Relaxed surfaces of BiTiO3Cl (C2/m)

Miller indices refer to the conventional cell with roughly a = 9.8 Å, b = 3.9 Å, c = 11.0 Å, beta = 107.2°. A slab's termination, or an adsorbate's site, needn't be the most stable one. Unless it was free, the lattice is the bulk crystal's, which may come from another functional.

A (001) slab (4 Bi, 4 Cl, 12 O and 4 Ti atoms), relaxed in r2SCAN+rVV10:
24
Lattice="3.8539 0 0 -1.9269 4.8011 0 0 0 32.9851" pbc="T T F"
Cl 1.927 2.809 7.308
Bi 0 4.686 8.373
O 0 0.776 9.102
O 0 3.515 10.169
Ti 0 1.715 10.715
O 1.927 1.354 10.795
O 0 0.077 11.933
Ti 0 4.51 12
O 0 2.72 12.538
O 1.927 0.638 13.628
Bi 0 1.513 14.342
Cl 1.927 3.469 15.371
Cl 0 1.332 17.614
Bi 1.927 3.288 18.643
O 0 4.163 19.357
O 1.927 2.081 20.448
Ti 1.927 0.291 20.985
O 1.927 4.724 21.052
O 0 3.447 22.19
Ti 1.927 3.087 22.27
O 1.927 1.286 22.817
O 1.927 4.025 23.883
Bi 1.927 0.115 24.612
Cl 0 1.992 25.677

A (001) slab (6 Bi, 6 Cl, 18 O and 6 Ti atoms), relaxed in r2SCAN+rVV10 with the first 12 atoms held:
36
Lattice="3.8539 0 0 -1.9269 4.8011 0 0 0 43.2493" pbc="T T F"
Cl 0 1.332 17.614
Bi 1.927 3.295 18.639
O 0 4.162 19.358
O 1.927 2.082 20.443
Ti 1.927 0.293 20.988
O 1.927 4.722 21.05
O 0 3.447 22.199
Ti 1.927 3.075 22.262
O 1.927 1.285 22.807
O 1.927 4.007 23.891
Bi 1.927 0.073 24.61
Cl 0 2.035 25.635
Cl 1.927 2.809 7.308
Bi 0 4.686 8.373
O 0 0.776 9.102
O 0 3.515 10.169
Ti 0 1.715 10.715
O 1.927 1.354 10.795
O 0 0.077 11.933
Ti 0 4.51 12
O 0 2.72 12.538
O 1.927 0.638 13.628
Bi 0 1.513 14.342
Cl 1.927 3.469 15.371
Cl 0 4.699 27.878
Bi 0 1.855 28.907
O 1.927 2.73 29.621
O 0 0.648 30.712
Ti 1.927 3.659 31.249
O 0 3.291 31.316
Ti 0 1.653 32.534
O 1.927 2.013 32.454
O 1.927 4.654 33.081
O 0 2.592 34.147
Bi 1.927 3.483 34.876
Cl 1.927 0.559 35.941
